Relaxed point defects in Nb5Si4 (P41212)

Each is one defect in a periodic cell, named by the atoms that it adds and removes. Nearby atoms may have rearranged, and its site needn't be the most stable one. Unless it was free, the lattice is the bulk crystal's, which may come from another functional.

One Nb vacancy (Nb39Si32), relaxed in r2SCAN:
71
Lattice="6.7615 6.7615 0 -6.7615 6.7615 0 0 0 12.44" pbc="T T T"
Nb 1.149 1.187 0.012
Nb 1.113 7.893 0.009
Nb -3.474 5.686 0.364
Nb 3.294 5.713 0.423
Si 1.313 10.431 0.771
Si 1.248 3.774 0.878
Si -1.344 7.452 1.035
Si 5.339 7.703 0.967
Nb 0.027 12.513 1.536
Nb -3.392 9.115 1.566
Nb 3.357 9.142 1.581
Si -1.859 4.423 2.018
Si -1.973 11.081 2.153
Si 1.877 7.007 2.29
Si -4.71 7.071 2.324
Nb 0.025 9.05 2.693
Nb 0.059 2.309 2.753
Nb -4.489 4.524 3.082
Nb 2.256 4.542 3.128
Nb -2.312 6.702 3.476
Nb 4.446 6.771 3.486
Si -0.269 4.816 3.748
Si -0.281 11.457 3.884
Si 2.485 8.717 4.023
Si -4.313 8.741 4.067
Nb -2.313 3.427 4.589
Nb -2.349 10.172 4.65
Nb -5.733 6.72 4.673
Nb 1.06 6.758 4.718
Si -0.915 1.42 5.253
Si -0.934 8.161 5.257
Si -3.669 5.417 5.423
Si 3.1 5.44 5.445
Nb 1.065 3.44 5.83
Nb 1.103 10.143 5.812
Nb -1.133 5.598 6.192
Nb -1.135 12.373 6.215
Nb -3.35 7.838 6.596
Nb 3.428 7.87 6.59
Si -1.323 3.08 6.99
Si -1.32 9.839 7.005
Si -5.341 5.819 7.169
Si 1.415 5.828 7.184
Nb -0.028 1.009 7.755
Nb -3.348 4.389 7.786
Nb 3.409 4.393 7.808
Nb -0.032 7.777 7.764
Si 1.966 2.45 8.384
Si 1.962 9.201 8.376
Si -2.057 6.454 8.535
Si 4.702 6.459 8.544
Nb -0.035 11.221 8.943
Nb -0.041 4.478 8.976
Nb -2.247 8.993 9.335
Nb 4.52 8.993 9.329
Nb -4.458 6.793 9.729
Nb 2.287 6.769 9.705
Si 0.304 2.048 10.109
Si 0.289 8.823 10.133
Si -2.451 4.798 10.29
Si 4.294 4.794 10.303
Nb 2.333 3.366 10.908
Nb -1.027 6.796 10.901
Nb 5.733 6.792 10.905
Nb 2.357 10.119 10.857
Si 0.917 12.115 11.491
Si 0.88 5.363 11.571
Si -3.062 8.101 11.687
Si 3.658 8.089 11.662
Nb -1.053 3.328 12.041
Nb -1.132 10.109 12.092

One Si vacancy (Nb40Si31), relaxed in r2SCAN:
71
Lattice="6.7615 6.7615 0 -6.7615 6.7615 0 0 0 12.44" pbc="T T T"
Nb 1.145 7.93 0.013
Nb -3.383 5.679 0.386
Nb 3.428 5.663 0.387
Si 1.312 3.762 0.697
Si 1.336 10.449 0.789
Si -1.411 7.689 0.945
Si 5.348 7.689 0.949
Nb 0.02 5.735 1.528
Nb -3.42 9.125 1.543
Nb 0.024 12.508 1.534
Nb 3.357 9.122 1.582
Si -1.965 4.309 2.162
Si -1.955 11.056 2.157
Si 2.06 7.04 2.295
Si -4.701 7.059 2.317
Nb 0.045 2.322 2.688
Nb 0.02 9.058 2.728
Nb 2.232 4.516 3.093
Nb 2.234 11.286 3.111
Nb -2.276 6.722 3.48
Nb 4.472 6.732 3.486
Si -0.297 4.707 3.885
Si -0.3 11.467 3.9
Si -4.314 8.725 4.047
Si 2.444 8.721 4.061
Nb -2.367 10.164 4.643
Nb -2.365 3.407 4.651
Nb -5.749 6.737 4.678
Nb 1.016 6.73 4.67
Si -0.934 1.412 5.272
Si -0.929 8.177 5.264
Si -3.681 5.44 5.436
Si 3.078 5.431 5.424
Nb 1.089 3.405 5.827
Nb 1.089 10.175 5.849
Nb -1.154 5.615 6.214
Nb 5.607 5.612 6.227
Nb -3.338 7.84 6.613
Nb 3.397 7.84 6.609
Si -1.341 3.077 7
Si -1.328 9.843 7.013
Si -5.352 5.835 7.175
Si 1.419 5.833 7.16
Nb -0.02 7.78 7.747
Nb -0.034 1.02 7.774
Nb -3.357 4.412 7.809
Nb 3.4 4.401 7.787
Si 1.967 2.447 8.386
Si 1.967 9.209 8.387
Si -2.029 6.462 8.58
Si 4.69 6.463 8.555
Nb -0.041 4.433 8.85
Nb -0.031 11.235 8.962
Nb -2.221 8.997 9.349
Nb 4.521 8.993 9.337
Nb -4.476 6.784 9.7
Nb 2.289 6.783 9.74
Si 0.289 2.101 10.137
Si 0.318 8.791 10.121
Si -2.383 4.781 10.304
Si 4.274 4.823 10.306
Nb 2.345 3.391 10.874
Nb -0.883 6.704 10.948
Nb 5.752 6.797 10.903
Nb 2.377 10.128 10.867
Si 0.938 12.11 11.484
Si -3.039 8.081 11.615
Si 3.663 8.073 11.661
Nb -1.056 10.113 12.049
Nb -1.135 3.308 12.096
Nb -5.6 7.921 12.435
